Relaxed structures from a DFT study of the reaction O-H* + HfCl4 → O-HfCl3* + HCl (first ligand exchange) on hydroxylated α-Al2O3(1-102), with 4.1 terminal OH and 4.1 bridging OH per nm²

They can include metastable forms and reference structures, such as a clean host or a free molecule. Learned potentials proposed many of the starting structures, and made any amorphous part.

A slab (Al60H20O100), relaxed in r2SCAN+rVV10 with the first 65 atoms held:
180
Lattice="10.7983 0 0 0.6738 11.2722 0 0 0 27.5" pbc="T T F"
H 9.309 0.597 6
H 5.128 2.852 6.002
H 0.938 5.106 6
H 7.551 7.364 6.001
H 3.372 9.616 6.002
O 9.184 0.006 6.743
O 5 2.26 6.744
O 0.815 4.515 6.743
O 7.428 6.771 6.744
O 3.245 9.024 6.744
H 6.199 1.309 7.363
H 2.016 3.564 7.362
H 8.631 5.818 7.363
H 4.444 8.073 7.362
H 11.059 10.328 7.363
O 6.59 0.655 8.027
O 2.406 2.909 8.026
O 9.019 5.164 8.027
O 4.834 7.418 8.027
O 0.65 9.673 8.026
O 1.939 0.255 8.116
O 8.552 2.51 8.116
O 4.368 4.764 8.116
O 10.981 7.018 8.116
O 6.796 9.273 8.116
Al 8.48 0.653 8.254
Al 4.296 2.907 8.255
Al 10.91 5.162 8.255
Al 6.725 7.416 8.255
Al 2.541 9.671 8.255
Al 1.013 1.689 8.575
Al 7.627 3.944 8.575
Al 3.443 6.198 8.575
Al 10.056 8.452 8.575
Al 5.872 10.707 8.576
O 10.252 0.896 9.113
O 4.387 1.123 9.067
O 6.068 3.15 9.114
O 0.202 3.378 9.067
O 1.883 5.405 9.114
O 6.816 5.633 9.067
O 8.497 7.659 9.114
O 2.631 7.887 9.067
O 4.312 9.914 9.114
O 9.245 10.141 9.067
Al 2.867 0.288 9.807
Al 9.481 2.543 9.807
Al 5.297 4.797 9.807
Al 1.112 7.052 9.807
Al 7.726 9.306 9.807
Al 6.195 1.466 9.877
Al 2.01 3.721 9.877
Al 8.624 5.976 9.878
Al 4.439 8.23 9.877
Al 11.053 10.484 9.877
O 7.992 1.322 10.22
O 1.82 1.793 10.235
O 3.807 3.576 10.22
O 8.433 4.047 10.235
O 10.421 5.831 10.22
O 4.249 6.301 10.235
O 6.236 8.085 10.22
O 10.862 8.556 10.235
O 2.051 10.34 10.22
O 6.678 10.811 10.236
O 10.096 2.154 11.537
O 5.911 4.408 11.538
O 1.727 6.663 11.537
O 8.34 8.917 11.537
O 4.156 11.172 11.537
O 5.492 1.722 11.558
O 1.308 3.976 11.558
O 7.921 6.231 11.558
O 3.737 8.485 11.558
O 10.351 10.739 11.558
Al 8.587 0.924 11.901
Al 1.106 2.06 11.93
Al 4.403 3.179 11.901
Al 7.72 4.314 11.931
Al 11.017 5.433 11.901
Al 3.535 6.569 11.931
Al 6.832 7.688 11.901
Al 10.149 8.823 11.931
Al 2.647 9.942 11.901
Al 5.964 11.078 11.931
O 7.097 0.094 12.63
O 1.232 0.348 12.611
O 2.913 2.348 12.63
O 7.846 2.602 12.611
O 9.527 4.603 12.63
O 3.661 4.857 12.611
O 5.342 6.857 12.63
O 10.275 7.111 12.611
O 1.157 9.111 12.63
O 6.09 9.366 12.611
Al 3.039 0.636 13.311
Al 6.355 1.772 13.341
Al 9.653 2.89 13.311
Al 2.171 4.026 13.341
Al 5.468 5.145 13.311
Al 8.785 6.281 13.341
Al 1.284 7.399 13.311
Al 4.6 8.535 13.341
Al 7.897 9.654 13.31
Al 11.213 10.79 13.341
O 4.847 0.542 13.705
O 9.45 0.974 13.684
O 0.663 2.797 13.705
O 5.266 3.229 13.684
O 7.277 5.051 13.705
O 1.081 5.483 13.684
O 3.092 7.306 13.705
O 7.695 7.738 13.684
O 9.706 9.56 13.705
O 3.51 9.992 13.684
O 2.325 0.904 15.005
O 6.951 1.376 15.022
O 8.938 3.158 15.005
O 2.767 3.631 15.022
O 4.754 5.413 15.005
O 9.381 5.885 15.022
O 0.569 7.667 15.005
O 5.196 8.14 15.022
O 7.183 9.921 15.005
O 1.012 10.394 15.022
Al 5.462 0.152 15.436
Al 8.747 1.23 15.364
Al 1.277 2.407 15.436
Al 4.564 3.485 15.365
Al 7.89 4.661 15.436
Al 0.378 5.739 15.364
Al 3.706 6.916 15.436
Al 6.993 7.993 15.364
Al 10.319 9.17 15.436
Al 2.808 10.248 15.364
O 4.691 1.8 16.129
O 0.506 4.055 16.129
O 7.12 6.309 16.129
O 2.935 8.564 16.129
O 9.549 10.818 16.129
O 10.556 1.573 16.176
O 6.371 3.828 16.176
O 2.187 6.082 16.176
O 8.8 8.336 16.176
O 4.616 10.591 16.177
Al 3.132 1.007 16.665
Al 9.745 3.261 16.665
Al 5.561 5.516 16.665
Al 1.376 7.77 16.665
Al 7.989 10.025 16.665
Al 6.461 2.043 16.989
Al 2.277 4.298 16.987
Al 8.89 6.552 16.987
Al 4.707 8.807 16.988
Al 11.32 11.061 16.987
O 6.391 0.187 17.125
O 2.206 2.441 17.124
O 8.82 4.695 17.124
O 4.636 6.95 17.125
O 11.249 9.204 17.124
O 8.352 2.041 17.214
O 4.168 4.296 17.214
O 10.781 6.551 17.214
O 6.597 8.806 17.215
O 2.412 11.06 17.215
H 8.742 1.387 17.878
H 4.556 3.643 17.879
H 0.372 5.897 17.878
H 6.986 8.151 17.879
H 2.801 10.406 17.879
O 9.943 0.434 18.499
O 5.759 2.689 18.5
O 1.575 4.943 18.499
O 8.189 7.198 18.499
O 4.004 9.452 18.5
H 5.637 2.099 19.244
H 1.45 4.351 19.24
H 8.065 6.605 19.241
H 3.879 8.859 19.241
H 10.491 11.114 19.24

A slab (Al60Cl4H20HfO100), relaxed in r2SCAN+rVV10 with the first 65 atoms held:
185
Lattice="10.7983 0 0 0.6738 11.2722 0 0 0 27.5" pbc="T T F"
H 9.309 0.597 6
H 5.128 2.852 6.002
H 0.938 5.106 6
H 7.551 7.364 6.001
H 3.372 9.616 6.002
O 9.184 0.006 6.743
O 5 2.26 6.744
O 0.815 4.515 6.743
O 7.428 6.771 6.744
O 3.245 9.024 6.744
H 6.199 1.309 7.363
H 2.016 3.564 7.362
H 8.631 5.818 7.363
H 4.444 8.073 7.362
H 11.059 10.328 7.363
O 6.59 0.655 8.027
O 2.406 2.909 8.026
O 9.019 5.164 8.027
O 4.834 7.418 8.027
O 0.65 9.673 8.026
O 1.939 0.255 8.116
O 8.552 2.51 8.116
O 4.368 4.764 8.116
O 10.981 7.018 8.116
O 6.796 9.273 8.116
Al 8.48 0.653 8.254
Al 4.296 2.907 8.255
Al 10.91 5.162 8.255
Al 6.725 7.416 8.255
Al 2.541 9.671 8.255
Al 1.013 1.689 8.575
Al 7.627 3.944 8.575
Al 3.443 6.198 8.575
Al 10.056 8.452 8.575
Al 5.872 10.707 8.576
O 10.252 0.896 9.113
O 4.387 1.123 9.067
O 6.068 3.15 9.114
O 0.202 3.378 9.067
O 1.883 5.405 9.114
O 6.816 5.633 9.067
O 8.497 7.659 9.114
O 2.631 7.887 9.067
O 4.312 9.914 9.114
O 9.245 10.141 9.067
Al 2.867 0.288 9.807
Al 9.481 2.543 9.807
Al 5.297 4.797 9.807
Al 1.112 7.052 9.807
Al 7.726 9.306 9.807
Al 6.195 1.466 9.877
Al 2.01 3.721 9.877
Al 8.624 5.976 9.878
Al 4.439 8.23 9.877
Al 11.053 10.484 9.877
O 7.992 1.322 10.22
O 1.82 1.793 10.235
O 3.807 3.576 10.22
O 8.433 4.047 10.235
O 10.421 5.831 10.22
O 4.249 6.301 10.235
O 6.236 8.085 10.22
O 10.862 8.556 10.235
O 2.051 10.34 10.22
O 6.678 10.811 10.236
O 10.095 2.151 11.542
O 5.91 4.408 11.534
O 1.728 6.662 11.536
O 8.343 8.921 11.534
O 4.15 11.175 11.541
O 5.49 1.721 11.555
O 1.308 3.969 11.559
O 7.923 6.232 11.552
O 3.736 8.491 11.558
O 10.353 10.741 11.561
Al 8.592 0.93 11.904
Al 1.103 2.061 11.932
Al 4.398 3.176 11.902
Al 7.723 4.31 11.929
Al 11.021 5.425 11.899
Al 3.534 6.565 11.93
Al 6.832 7.687 11.898
Al 10.151 8.825 11.927
Al 2.647 9.952 11.905
Al 5.958 11.081 11.928
O 7.098 0.096 12.624
O 1.233 0.353 12.628
O 2.909 2.35 12.645
O 7.848 2.602 12.615
O 9.53 4.597 12.625
O 3.651 4.852 12.616
O 5.34 6.858 12.627
O 10.277 7.112 12.601
O 1.157 9.117 12.634
O 6.088 9.368 12.607
Al 3.036 0.644 13.338
Al 6.357 1.773 13.335
Al 9.653 2.893 13.336
Al 5.473 5.138 13.299
Al 8.787 6.277 13.325
Al 1.28 7.398 13.304
Al 4.594 8.544 13.329
Al 7.897 9.661 13.3
Al 11.212 10.792 13.346
Al 2.167 4.014 13.363
O 4.846 0.54 13.703
O 9.452 0.973 13.698
O 0.667 2.792 13.717
O 5.254 3.221 13.67
O 7.281 5.047 13.688
O 1.082 5.474 13.68
O 3.091 7.314 13.697
O 7.699 7.74 13.666
O 9.706 9.562 13.709
O 3.508 10.001 13.696
O 6.95 1.374 15.007
O 8.969 3.155 15.038
O 4.739 5.402 14.973
O 9.383 5.889 14.996
O 0.567 7.667 14.987
O 5.2 8.148 15.011
O 7.183 9.919 14.998
O 1.026 10.404 15.034
O 2.358 0.919 15.063
O 2.748 3.595 15.082
Al 7.01 7.985 15.339
Al 5.47 0.157 15.423
Al 8.752 1.262 15.386
Al 4.564 3.477 15.357
Al 7.911 4.649 15.42
Al 0.363 5.723 15.36
Al 3.695 6.884 15.404
Al 10.294 9.127 15.426
Al 2.834 10.28 15.392
Al 1.256 2.391 15.451
O 4.69 1.802 16.126
O 6.364 3.829 16.108
O 2.182 6.091 16.113
O 7.106 6.322 16.095
O 10.56 1.561 16.201
O 0.523 4.053 16.157
O 8.777 8.332 16.163
O 2.937 8.58 16.151
O 4.622 10.547 16.168
O 9.553 10.817 16.151
Al 5.57 5.498 16.632
Al 1.373 7.75 16.655
Al 7.978 10.028 16.662
Al 3.218 0.939 16.799
Al 9.762 3.292 16.832
Al 4.737 8.746 16.858
Al 11.359 10.995 16.85
Al 6.431 2.072 16.963
Al 2.293 4.368 16.989
Al 8.874 6.549 16.99
O 6.387 0.196 17.109
O 8.758 4.729 17.085
O 4.63 6.924 17.069
O 11.229 9.173 17.093
O 8.302 2.026 17.168
O 4.173 4.277 17.18
O 10.773 6.537 17.19
O 6.576 8.814 17.235
O 2.137 2.414 17.287
O 2.368 11.161 17.305
H 8.582 1.45 17.901
H 4.642 3.669 17.868
H 0.425 5.924 17.879
H 6.993 8.139 17.881
H 3.189 9.816 18.337
O 5.88 2.89 18.448
O 10.222 0.324 18.529
O 1.7 5.165 18.451
O 8.154 7.229 18.476
O 3.907 9.159 18.518
Cl 3.877 0.739 19.001
Hf 1.315 1.342 19.003
Cl 10.306 3.13 19.063
H 5.622 2.387 19.222
H 10.821 10.875 19.168
H 1.682 4.714 19.301
H 8.058 6.684 19.257
H 4.399 9.555 19.251
Cl 1.939 10.802 20.625
Cl 2.161 2.837 20.703

A slab (Al60Cl4H20HfO100), relaxed in r2SCAN+rVV10 with the first 65 atoms held:
185
Lattice="10.7983 0 0 0.6738 11.2722 0 0 0 27.5" pbc="T T F"
H 9.309 0.597 6
H 5.128 2.852 6.002
H 0.938 5.106 6
H 7.551 7.364 6.001
H 3.372 9.616 6.002
O 9.184 0.006 6.743
O 5 2.26 6.744
O 0.815 4.515 6.743
O 7.428 6.771 6.744
O 3.245 9.024 6.744
H 6.199 1.309 7.363
H 2.016 3.564 7.362
H 8.631 5.818 7.363
H 4.444 8.073 7.362
H 11.059 10.328 7.363
O 6.59 0.655 8.027
O 2.406 2.909 8.026
O 9.019 5.164 8.027
O 4.834 7.418 8.027
O 0.65 9.673 8.026
O 1.939 0.255 8.116
O 8.552 2.51 8.116
O 4.368 4.764 8.116
O 10.981 7.018 8.116
O 6.796 9.273 8.116
Al 8.48 0.653 8.254
Al 4.296 2.907 8.255
Al 10.91 5.162 8.255
Al 6.725 7.416 8.255
Al 2.541 9.671 8.255
Al 1.013 1.689 8.575
Al 7.627 3.944 8.575
Al 3.443 6.198 8.575
Al 10.056 8.452 8.575
Al 5.872 10.707 8.576
O 10.252 0.896 9.113
O 4.387 1.123 9.067
O 6.068 3.15 9.114
O 0.202 3.378 9.067
O 1.883 5.405 9.114
O 6.816 5.633 9.067
O 8.497 7.659 9.114
O 2.631 7.887 9.067
O 4.312 9.914 9.114
O 9.245 10.141 9.067
Al 2.867 0.288 9.807
Al 9.481 2.543 9.807
Al 5.297 4.797 9.807
Al 1.112 7.052 9.807
Al 7.726 9.306 9.807
Al 6.195 1.466 9.877
Al 2.01 3.721 9.877
Al 8.624 5.976 9.878
Al 4.439 8.23 9.877
Al 11.053 10.484 9.877
O 7.992 1.322 10.22
O 1.82 1.793 10.235
O 3.807 3.576 10.22
O 8.433 4.047 10.235
O 10.421 5.831 10.22
O 4.249 6.301 10.235
O 6.236 8.085 10.22
O 10.862 8.556 10.235
O 2.051 10.34 10.22
O 6.678 10.811 10.236
O 10.096 2.152 11.541
O 5.909 4.408 11.534
O 1.73 6.662 11.537
O 8.342 8.921 11.534
O 4.15 11.173 11.543
O 5.489 1.721 11.555
O 1.308 3.969 11.558
O 7.922 6.232 11.552
O 3.735 8.49 11.561
O 10.353 10.741 11.559
Al 8.592 0.93 11.904
Al 1.104 2.061 11.931
Al 4.397 3.177 11.901
Al 7.722 4.311 11.929
Al 11.021 5.425 11.899
Al 3.536 6.566 11.931
Al 6.829 7.686 11.899
Al 10.151 8.824 11.926
Al 2.647 9.952 11.906
Al 5.958 11.08 11.928
O 7.098 0.096 12.622
O 1.233 0.353 12.626
O 2.91 2.35 12.644
O 7.848 2.602 12.614
O 9.53 4.598 12.625
O 3.652 4.853 12.617
O 5.338 6.858 12.63
O 10.278 7.111 12.601
O 1.158 9.116 12.632
O 6.087 9.367 12.607
Al 3.036 0.641 13.338
Al 6.356 1.772 13.333
Al 9.653 2.894 13.333
Al 5.473 5.139 13.301
Al 8.786 6.278 13.326
Al 1.282 7.397 13.302
Al 4.591 8.547 13.336
Al 7.897 9.66 13.296
Al 11.213 10.792 13.342
Al 2.169 4.013 13.362
O 4.847 0.539 13.703
O 9.453 0.973 13.694
O 0.666 2.793 13.716
O 5.254 3.222 13.67
O 7.281 5.047 13.688
O 1.083 5.473 13.68
O 3.09 7.317 13.705
O 7.697 7.739 13.665
O 9.707 9.561 13.703
O 3.506 10.001 13.71
O 6.949 1.376 15.005
O 8.968 3.157 15.035
O 4.74 5.403 14.977
O 9.386 5.888 14.995
O 0.572 7.665 14.984
O 5.195 8.145 15.018
O 7.186 9.922 14.99
O 1.028 10.4 15.027
O 2.365 0.928 15.053
O 2.748 3.596 15.083
Al 7.009 7.987 15.341
Al 5.472 0.155 15.422
Al 8.75 1.265 15.38
Al 1.255 2.393 15.447
Al 4.565 3.479 15.356
Al 7.911 4.649 15.419
Al 0.367 5.721 15.358
Al 3.698 6.885 15.412
Al 10.295 9.124 15.415
Al 2.833 10.283 15.422
O 4.693 1.804 16.125
O 6.364 3.828 16.108
O 2.182 6.09 16.12
O 7.107 6.319 16.094
O 8.788 8.328 16.15
O 9.554 10.82 16.137
O 10.555 1.565 16.193
O 0.526 4.054 16.16
O 2.944 8.582 16.198
O 4.626 10.548 16.187
Al 5.573 5.497 16.635
Al 1.368 7.754 16.65
Al 7.985 10.027 16.651
Al 3.213 0.948 16.779
Al 9.762 3.29 16.831
Al 11.354 10.994 16.827
Al 4.748 8.742 16.881
Al 6.434 2.07 16.96
Al 2.292 4.365 16.997
Al 8.874 6.55 16.985
O 6.392 0.192 17.107
O 8.76 4.729 17.085
O 4.627 6.919 17.08
O 11.221 9.173 17.084
O 8.301 2.024 17.164
O 4.173 4.276 17.182
O 10.775 6.538 17.191
O 6.601 8.804 17.195
O 2.143 2.417 17.295
O 2.353 11.194 17.255
H 8.578 1.446 17.897
H 4.634 3.669 17.871
H 0.417 5.926 17.88
H 7.006 8.147 17.867
O 5.89 2.89 18.448
O 10.21 0.29 18.524
O 1.719 5.161 18.471
O 8.162 7.238 18.47
O 4.329 9.12 18.684
H 4.478 10.068 18.934
Cl 3.897 0.74 18.989
Hf 1.306 1.264 18.965
Cl 10.325 3.099 19.047
H 3.466 8.911 19.069
H 10.821 10.807 19.126
H 5.686 2.404 19.248
H 8.043 6.695 19.25
H 1.664 4.683 19.304
Cl 2.003 10.583 20.472
Cl 2.097 2.671 20.762

A slab (Al60Cl4H20HfO100), relaxed in r2SCAN+rVV10 with the first 65 atoms held:
185
Lattice="10.7983 0 0 0.6738 11.2722 0 0 0 27.5" pbc="T T F"
H 9.309 0.597 6
H 5.128 2.852 6.002
H 0.938 5.106 6
H 7.551 7.364 6.001
H 3.372 9.616 6.002
O 9.184 0.006 6.743
O 5 2.26 6.744
O 0.815 4.515 6.743
O 7.428 6.771 6.744
O 3.245 9.024 6.744
H 6.199 1.309 7.363
H 2.016 3.564 7.362
H 8.631 5.818 7.363
H 4.444 8.073 7.362
H 11.059 10.328 7.363
O 6.59 0.655 8.027
O 2.406 2.909 8.026
O 9.019 5.164 8.027
O 4.834 7.418 8.027
O 0.65 9.673 8.026
O 1.938 0.255 8.116
O 8.552 2.51 8.116
O 4.368 4.764 8.116
O 10.981 7.018 8.116
O 6.796 9.273 8.116
Al 8.48 0.653 8.254
Al 4.296 2.907 8.255
Al 10.91 5.162 8.255
Al 6.725 7.416 8.255
Al 2.541 9.671 8.254
Al 1.013 1.689 8.575
Al 7.627 3.944 8.575
Al 3.443 6.198 8.575
Al 10.056 8.452 8.575
Al 5.872 10.707 8.576
O 10.252 0.896 9.113
O 4.387 1.123 9.067
O 6.068 3.15 9.114
O 0.202 3.378 9.067
O 1.883 5.405 9.114
O 6.816 5.632 9.067
O 8.497 7.659 9.114
O 2.631 7.887 9.067
O 4.312 9.914 9.114
O 9.245 10.141 9.067
Al 2.867 0.288 9.807
Al 9.481 2.543 9.807
Al 5.297 4.797 9.807
Al 1.112 7.052 9.807
Al 7.726 9.306 9.807
Al 6.195 1.466 9.877
Al 2.01 3.721 9.877
Al 8.624 5.976 9.878
Al 4.439 8.23 9.877
Al 11.053 10.484 9.877
O 7.992 1.322 10.22
O 1.82 1.793 10.235
O 3.807 3.576 10.22
O 8.433 4.047 10.235
O 10.421 5.831 10.22
O 4.249 6.301 10.235
O 6.236 8.085 10.22
O 10.862 8.556 10.235
O 2.051 10.34 10.22
O 6.678 10.811 10.236
O 10.096 2.152 11.541
O 5.91 4.409 11.535
O 1.729 6.661 11.536
O 8.342 8.92 11.533
O 4.15 11.173 11.542
O 5.489 1.722 11.555
O 1.308 3.969 11.559
O 7.922 6.231 11.553
O 3.736 8.49 11.56
O 10.352 10.742 11.559
Al 8.592 0.931 11.904
Al 1.105 2.061 11.931
Al 4.398 3.177 11.902
Al 7.722 4.311 11.929
Al 11.021 5.424 11.899
Al 3.536 6.565 11.931
Al 6.829 7.686 11.899
Al 10.151 8.823 11.926
Al 2.647 9.952 11.907
Al 5.958 11.081 11.928
O 7.098 0.096 12.621
O 1.233 0.353 12.625
O 2.911 2.35 12.644
O 7.848 2.603 12.614
O 9.53 4.598 12.626
O 3.652 4.852 12.618
O 5.339 6.857 12.63
O 10.278 7.11 12.602
O 1.157 9.116 12.63
O 6.086 9.367 12.607
Al 3.037 0.641 13.338
Al 6.356 1.774 13.332
Al 9.654 2.893 13.335
Al 5.473 5.139 13.302
Al 8.787 6.277 13.327
Al 1.282 7.397 13.301
Al 4.591 8.547 13.335
Al 7.896 9.659 13.295
Al 11.211 10.793 13.339
Al 2.169 4.012 13.364
O 4.848 0.538 13.702
O 9.452 0.974 13.694
O 0.667 2.793 13.718
O 5.255 3.224 13.672
O 7.281 5.047 13.691
O 1.084 5.473 13.681
O 3.091 7.315 13.702
O 7.696 7.738 13.666
O 9.705 9.56 13.701
O 3.505 10.002 13.707
O 6.952 1.377 15.003
O 8.97 3.158 15.037
O 4.741 5.407 14.98
O 9.387 5.888 14.998
O 0.571 7.664 14.983
O 5.196 8.142 15.019
O 7.186 9.92 14.99
O 1.021 10.399 15.022
O 2.368 0.927 15.051
O 2.749 3.597 15.085
Al 7.01 7.987 15.342
Al 5.476 0.156 15.419
Al 8.751 1.267 15.381
Al 4.564 3.477 15.358
Al 7.914 4.648 15.422
Al 0.369 5.721 15.36
Al 3.697 6.891 15.411
Al 10.293 9.124 15.413
Al 2.824 10.287 15.417
Al 1.259 2.389 15.45
O 4.693 1.8 16.119
O 6.367 3.829 16.114
O 2.186 6.092 16.125
O 7.108 6.32 16.097
O 8.785 8.329 16.149
O 9.552 10.821 16.14
O 10.553 1.565 16.193
O 0.53 4.055 16.165
O 2.943 8.579 16.172
O 4.626 10.54 16.182
Al 5.573 5.496 16.634
Al 1.371 7.759 16.647
Al 7.984 10.027 16.653
Al 3.222 0.937 16.786
Al 9.766 3.289 16.835
Al 11.351 10.994 16.828
Al 4.745 8.767 16.869
Al 6.43 2.067 16.962
Al 2.296 4.363 16.998
Al 8.875 6.551 16.984
O 6.393 0.194 17.102
O 8.764 4.73 17.088
O 4.633 6.924 17.093
O 11.218 9.173 17.08
O 8.299 2.029 17.171
O 4.177 4.275 17.183
O 10.777 6.541 17.192
O 6.595 8.807 17.198
O 2.35 11.179 17.235
O 2.145 2.409 17.294
H 8.572 1.451 17.904
H 4.647 3.657 17.867
H 0.415 5.931 17.878
H 6.996 8.155 17.871
O 10.23 0.285 18.533
O 5.859 2.866 18.451
O 1.742 5.165 18.48
O 8.169 7.24 18.471
O 4.193 8.929 18.689
Cl 3.876 0.658 18.959
Hf 1.335 1.249 18.962
Cl 10.348 3.096 19.045
H 3.921 8.063 19.021
H 3.654 9.624 19.123
H 10.839 10.794 19.124
H 5.581 2.342 19.205
H 1.657 4.673 19.302
H 8.11 6.718 19.272
Cl 2.036 10.524 20.444
Cl 2.109 2.626 20.781

A slab (Al60H20O100), relaxed in r2SCAN+rVV10 with the first 65 atoms held:
180
Lattice="10.7983 0 0 0.6738 11.2722 0 0 0 27.5" pbc="T T F"
H 9.309 0.597 6
H 5.128 2.852 6.002
H 0.938 5.106 6
H 7.551 7.364 6.001
H 3.372 9.616 6.002
O 9.184 0.006 6.743
O 5 2.26 6.744
O 0.815 4.515 6.743
O 7.428 6.771 6.744
O 3.245 9.024 6.744
H 6.199 1.309 7.363
H 2.016 3.564 7.362
H 8.631 5.818 7.363
H 4.444 8.073 7.362
H 11.059 10.328 7.363
O 6.59 0.655 8.027
O 2.406 2.909 8.026
O 9.019 5.164 8.027
O 4.834 7.418 8.027
O 0.65 9.673 8.026
O 1.938 0.255 8.116
O 8.552 2.51 8.116
O 4.368 4.764 8.116
O 10.981 7.018 8.116
O 6.796 9.273 8.116
Al 8.48 0.653 8.254
Al 4.296 2.907 8.255
Al 10.91 5.162 8.255
Al 6.725 7.416 8.255
Al 2.541 9.671 8.254
Al 1.013 1.689 8.575
Al 7.627 3.944 8.575
Al 3.443 6.198 8.575
Al 10.056 8.452 8.575
Al 5.872 10.707 8.576
O 10.252 0.896 9.113
O 4.387 1.123 9.067
O 6.068 3.15 9.114
O 0.202 3.378 9.067
O 1.883 5.405 9.114
O 6.816 5.632 9.067
O 8.497 7.659 9.114
O 2.631 7.887 9.067
O 4.312 9.914 9.114
O 9.245 10.141 9.067
Al 2.867 0.288 9.807
Al 9.481 2.543 9.807
Al 5.297 4.797 9.807
Al 1.112 7.052 9.807
Al 7.726 9.306 9.807
Al 6.195 1.466 9.877
Al 2.01 3.721 9.877
Al 8.624 5.976 9.878
Al 4.439 8.23 9.877
Al 11.053 10.484 9.877
O 7.992 1.322 10.22
O 1.82 1.793 10.235
O 3.807 3.576 10.22
O 8.433 4.047 10.235
O 10.421 5.831 10.22
O 4.249 6.301 10.235
O 6.236 8.085 10.22
O 10.862 8.556 10.235
O 2.051 10.34 10.22
O 6.678 10.811 10.236
O 10.097 2.156 11.538
O 5.908 4.406 11.537
O 1.726 6.662 11.539
O 8.343 8.919 11.532
O 4.155 11.168 11.543
O 5.491 1.72 11.558
O 1.309 3.977 11.56
O 7.922 6.229 11.554
O 3.734 8.488 11.561
O 10.349 10.74 11.557
Al 8.591 0.927 11.9
Al 1.109 2.057 11.932
Al 4.398 3.173 11.9
Al 7.718 4.311 11.926
Al 11.025 5.438 11.903
Al 3.529 6.566 11.927
Al 6.833 7.688 11.897
Al 10.152 8.822 11.932
Al 2.641 9.949 11.909
Al 5.964 11.08 11.931
O 7.1 0.098 12.629
O 1.229 0.346 12.609
O 2.912 2.348 12.63
O 7.844 2.603 12.61
O 9.528 4.604 12.627
O 3.658 4.856 12.612
O 5.339 6.858 12.626
O 10.281 7.111 12.618
O 1.156 9.106 12.626
O 6.094 9.367 12.608
Al 3.042 0.629 13.321
Al 6.358 1.768 13.344
Al 9.654 2.89 13.31
Al 2.164 4.025 13.345
Al 5.463 5.142 13.302
Al 8.794 6.271 13.328
Al 1.275 7.409 13.338
Al 4.591 8.547 13.321
Al 7.909 9.664 13.301
Al 11.207 10.787 13.338
O 4.855 0.539 13.712
O 9.448 0.977 13.681
O 0.663 2.803 13.711
O 5.262 3.223 13.686
O 7.271 5.051 13.697
O 1.082 5.489 13.696
O 3.092 7.305 13.709
O 7.713 7.734 13.659
O 9.706 9.552 13.707
O 3.508 9.993 13.715
O 2.355 0.933 14.985
O 6.951 1.379 15.032
O 8.935 3.164 14.996
O 2.765 3.64 15.033
O 4.742 5.41 14.995
O 9.373 5.89 15.016
O 5.248 8.133 14.98
O 7.189 9.92 15.005
O 0.996 10.381 14.995
O 0.605 7.669 15.058
Al 7.065 7.987 15.32
Al 5.463 0.167 15.45
Al 8.761 1.218 15.373
Al 1.275 2.395 15.44
Al 4.562 3.454 15.366
Al 7.889 4.65 15.417
Al 0.379 5.778 15.383
Al 3.64 6.854 15.415
Al 2.756 10.283 15.432
Al 10.359 9.182 15.463
O 7.114 6.314 16.107
O 2.986 8.564 16.146
O 9.55 10.821 16.133
O 10.545 1.595 16.166
O 4.672 1.781 16.16
O 6.366 3.826 16.163
O 0.503 4.079 16.164
O 2.177 6.056 16.194
O 8.784 8.335 16.181
O 4.664 10.552 16.217
Al 5.56 5.515 16.639
Al 3.063 0.972 16.712
Al 9.738 3.263 16.654
Al 4.793 8.754 16.654
Al 8.004 10.039 16.66
Al 1.433 7.792 16.845
Al 2.288 4.288 16.948
Al 6.468 2.044 16.993
Al 8.85 6.545 16.967
Al 11.414 11.082 17.038
O 6.402 0.189 17.142
O 2.199 2.464 17.139
O 8.796 4.691 17.118
O 4.646 6.97 17.09
O 11.226 9.225 17.14
O 2.415 11.072 17.119
O 8.353 2.047 17.216
O 4.18 4.306 17.211
O 10.715 6.541 17.203
O 6.564 8.828 17.241
H 8.759 1.392 17.874
H 4.568 3.653 17.875
H 10.997 5.873 17.859
H 6.939 8.141 17.875
O 9.957 0.482 18.51
O 5.781 2.711 18.507
O 8.151 7.17 18.499
O 1.727 4.946 18.561
O 2.062 7.454 18.615
H 2.041 6.434 18.766
H 5.661 2.117 19.249
H 7.96 6.528 19.184
H 1.721 4.325 19.292
H 1.47 7.871 19.25
H 10.482 11.167 19.251
